Relaxed surfaces of Zr2Ge3 (Pmmn)

Miller indices refer to the conventional cell with roughly a = 3.8 Å, b = 3.8 Å, c = 63.3 Å. A slab's termination, or an adsorbate's site, needn't be the most stable one. Unless it was free, the lattice is the bulk crystal's, which may come from another functional.

A (001) slab (30 Ge and 20 Zr atoms), relaxed in r2SCAN:
50
Lattice="3.8088 0 0 0 3.8455 0 0 0 75.8347" pbc="T T F"
Ge 2.857 0.961 7.352
Ge 0.952 2.884 7.409
Zr 2.857 2.884 9.735
Ge 0.952 0.961 10.196
Ge 2.857 0.961 12.095
Zr 0.952 2.884 12.684
Zr 2.857 0.961 14.885
Ge 0.952 2.884 15.425
Ge 2.857 2.884 17.22
Zr 0.952 0.961 17.76
Zr 2.857 2.884 19.975
Ge 0.952 0.961 20.512
Ge 2.857 0.961 22.289
Zr 0.952 2.884 23.042
Ge 0.952 0.961 25.225
Ge 2.857 2.884 25.21
Zr 2.857 0.961 27.399
Ge 0.952 2.884 28.146
Ge 2.857 2.884 29.925
Zr 0.952 0.961 30.451
Zr 2.857 2.884 32.685
Ge 0.952 0.961 33.21
Ge 2.857 0.961 34.989
Zr 0.952 2.884 35.737
Ge 0.952 0.961 37.925
Ge 2.857 2.884 37.909
Zr 2.857 0.961 40.097
Ge 0.952 2.884 40.846
Ge 2.857 2.884 42.625
Zr 0.952 0.961 43.15
Zr 2.857 2.884 45.383
Ge 0.952 0.961 45.91
Ge 2.857 0.961 47.689
Zr 0.952 2.884 48.436
Ge 0.952 0.961 50.625
Ge 2.857 2.884 50.61
Zr 2.857 0.961 52.793
Ge 0.952 2.884 53.546
Ge 2.857 2.884 55.322
Zr 0.952 0.961 55.859
Zr 2.857 2.884 58.074
Ge 0.952 0.961 58.614
Ge 2.857 0.961 60.41
Zr 0.952 2.884 60.949
Zr 2.857 0.961 63.15
Ge 0.952 2.884 63.739
Ge 2.857 2.884 65.638
Zr 0.952 0.961 66.1
Ge 2.857 0.961 68.425
Ge 0.952 2.884 68.482
